Relaxed structures: BaSn0.75Ti0.25O3/KNbO3 on SrHfO3(001)

Each layer is strained to the substrate's lattice, and an alloy is one ordered cell. In a superlattice, the layers' middles were held while the interfaces relaxed.

Bulk BaSn0.75Ti0.25O3, strained in its (001) plane, started from a⁻a⁻c⁻ tilts (BaSn0.75Ti0.25O3), relaxed in r2SCAN:
{"group": "P4/m", "cell": {"a": 5.78, "c": 8.207}, "sites": [["Ba", "4i", 0, 0.5, 0.2535], ["O", "2g", 0, 0, 0.2573], ["O", "2h", 0.5, 0.5, 0.251], ["O", "4j", 0.2497, 0.75, 0], ["O", "4k", 0.2441, 0.2441, 0.5], ["Sn", "1a", 0, 0, 0], ["Sn", "1c", 0.5, 0.5, 0], ["Sn", "1d", 0.5, 0.5, 0.5], ["Ti", "1b", 0, 0, 0.5]]}

A superlattice of the two layers (11 Ba, 13 K, 13 Nb, 72 O, 8 Sn and 3 Ti atoms), relaxed in r2SCAN:
120
Lattice="5.78 0 0 0 5.78 0 0 0 48.3339" pbc="T T T"
Sn 5.773 0 -0.003
Nb 2.882 2.89 -0.003
O 1.475 1.482 0.09
O 4.296 1.477 0.089
O 1.475 4.298 0.089
O 4.296 4.302 0.088
Ba 2.889 0 2.086
O 2.889 2.89 2.097
Ba 5.777 2.89 2.086
O 5.778 5.779 2.059
Sn 5.779 0 4.101
O 1.479 1.481 4.105
O 4.298 1.48 4.106
Ti 2.889 2.89 4.111
O 1.479 4.299 4.106
O 4.298 4.3 4.106
O -0.001 0 6.146
Ba 2.889 0 6.128
Ba 0 2.89 6.128
O 2.889 2.89 6.098
Sn 0 0 8.207
O 1.445 1.446 8.207
O 4.334 1.445 8.207
Sn 2.89 2.89 8.207
O 1.447 4.335 8.207
O 4.335 4.333 8.207
O 0 0 10.267
Ba 2.89 0 10.288
Ba 0 2.89 10.288
O 2.89 2.89 10.319
Sn 0 0 12.311
O 1.479 1.479 12.311
O 4.301 1.479 12.311
Ti 2.89 2.89 12.311
O 1.479 4.301 12.311
O 4.301 4.301 12.311
Ba 2.89 0 14.334
Ba 0 2.89 14.334
O 2.89 2.89 14.303
O 0 0 14.354
Sn 0 0.002 16.423
O 1.447 1.449 16.414
O 4.332 1.448 16.414
Sn 2.89 2.891 16.405
O 1.448 4.336 16.415
O 4.333 4.335 16.415
O 0 0.006 18.483
Ba 2.89 0.001 18.53
Ba 0 2.894 18.494
O 2.89 2.893 18.526
Sn 0 0.01 20.54
O 1.467 1.509 20.509
O 4.313 1.509 20.509
Ti 2.89 2.896 20.462
O 1.473 4.289 20.508
O 4.307 4.289 20.508
K 2.89 0.055 22.476
Ba 0 2.934 22.464
O 2.89 2.873 22.592
O 0 5.757 22.6
O 1.411 1.422 24.544
O 4.369 1.421 24.544
Nb 2.89 3.056 24.508
O 1.45 4.288 24.541
O 4.33 4.287 24.541
Nb 0 0.162 24.571
O 0 0.001 26.527
O 2.89 2.896 26.541
K 2.89 5.765 26.534
K 0 2.881 26.555
O 1.47 1.474 28.516
O 4.31 1.474 28.516
Nb 2.89 2.695 28.499
O 1.415 4.371 28.518
O 4.365 4.371 28.518
Nb 0 5.59 28.531
O 0 0.025 30.497
K 0 2.839 30.523
O 2.89 2.914 30.501
K 2.89 5.731 30.522
Nb 0 0 32.479
O 1.445 1.445 32.479
O 4.335 1.445 32.479
Nb 2.89 2.89 32.479
O 1.445 4.335 32.479
O 4.335 4.335 32.479
O 0 0 34.461
K 2.89 0 34.461
K 0 2.89 34.461
O 2.89 2.89 34.461
Nb 0 0 36.443
O 1.445 1.445 36.443
O 4.335 1.445 36.443
Nb 2.89 2.89 36.443
O 1.445 4.335 36.443
O 4.335 4.335 36.443
O 0 0 38.425
K 2.89 0 38.425
K 0 2.89 38.425
O 2.89 2.89 38.425
Nb 0.183 0 40.417
O 1.405 1.421 40.409
O 4.292 1.471 40.41
Nb 3.071 2.89 40.405
O 4.292 4.309 40.41
O 1.404 4.359 40.409
K 2.886 0 42.39
O 5.776 0 42.389
O 2.883 2.89 42.391
K 5.774 2.89 42.391
Nb 5.583 0 44.385
O 4.358 1.422 44.368
O 1.479 1.477 44.37
Nb 2.703 2.89 44.356
O 1.481 4.304 44.371
O 4.359 4.356 44.368
O 0.027 0.001 46.313
K 2.828 0 46.364
O 2.906 2.889 46.379
K 5.723 2.889 46.361
